Relaxed point defects in NiFeAs4O8 (P-4b2)

Each is one defect in a periodic cell, named by the atoms that it adds and removes. Nearby atoms may have rearranged, and its site needn't be the most stable one. Unless it was free, the lattice is the bulk crystal's, which may come from another functional.

One Ni vacancy (As24Fe6Ni5O48), relaxed in r2SCAN+U:
83
Lattice="0 8.3962 5.6266 8.3962 0 5.6266 16.7924 16.7924 5.6266" pbc="T T T"
As 1.575 1.44 1.352
O 1.532 2.702 2.78
O 6.91 5.73 2.842
As 6.989 1.597 4.243
O 7.185 3.301 4.187
As 1.457 6.801 4.179
O 5.375 7.496 4.227
As 11.14 11.026 4.243
As 5.648 5.775 4.273
O 6.823 5.765 5.628
O 2.672 6.825 5.594
O 11.075 6.857 5.63
Ni 4.207 8.39 5.627
Ni 12.593 8.402 5.635
O 9.895 11.073 5.633
Ni 8.395 12.597 5.645
O 15.257 14.09 5.629
O 5.772 9.924 5.66
As 10.999 5.609 7.011
As 6.819 6.946 6.979
O 5.099 7.223 7.028
O 13.558 7.234 7.017
O 3.292 9.541 7.029
O 11.653 9.577 7.024
As 9.94 9.859 7.037
As 14.163 11.168 7.026
O 15.875 11.443 7
As 15.212 15.344 7.01
O 13.5 15.635 7.009
O 9.295 5.414 7.064
As 5.797 11.14 7.075
O 7.515 11.516 7.103
O 9.28 13.68 7.1
As 10.996 14.056 7.066
Fe 8.398 4.198 8.239
O 6.866 5.688 8.411
Fe 12.609 8.396 8.431
O 5.805 9.894 8.423
O 14.163 9.966 8.436
Fe 16.791 12.598 8.44
O 15.227 14.162 8.44
O 19.422 15.226 8.444
O 10.992 15.301 8.417
Fe 12.583 16.807 8.44
Fe 20.992 16.783 8.449
O 11.099 6.792 8.458
O 9.897 11.066 8.473
O 14.09 18.397 8.463
Fe 8.4 12.597 8.641
O 11.454 9.304 9.849
O 9.624 13.49 9.812
As 15.334 18.394 9.813
As 19.531 19.452 9.843
O 15.71 20.11 9.78
O 17.873 21.876 9.777
As 15.359 9.968 9.858
As 11.158 11.021 9.902
O 15.636 11.681 9.878
O 17.945 13.515 9.88
As 14.044 14.176 9.868
As 9.82 15.193 9.88
As 18.22 15.227 9.854
O 22.157 15.833 9.864
O 13.754 15.888 9.87
O 11.418 17.71 9.881
O 19.814 17.739 9.855
Ni 20.987 16.798 11.244
O 22.532 18.316 11.249
O 14.112 18.37 11.225
O 18.317 19.495 11.247
Ni 16.793 20.994 11.235
O 9.977 11.012 11.251
O 15.298 14.131 11.25
O 19.414 15.279 11.281
O 20.076 17.972 12.626
As 18.364 18.249 12.638
As 22.595 19.57 12.626
O 17.708 22.15 12.629
As 19.421 22.427 12.649
As 15.267 15.338 12.661
O 24.298 19.764 12.695
O 18.352 19.433 14.067
As 22.447 22.52 15.471
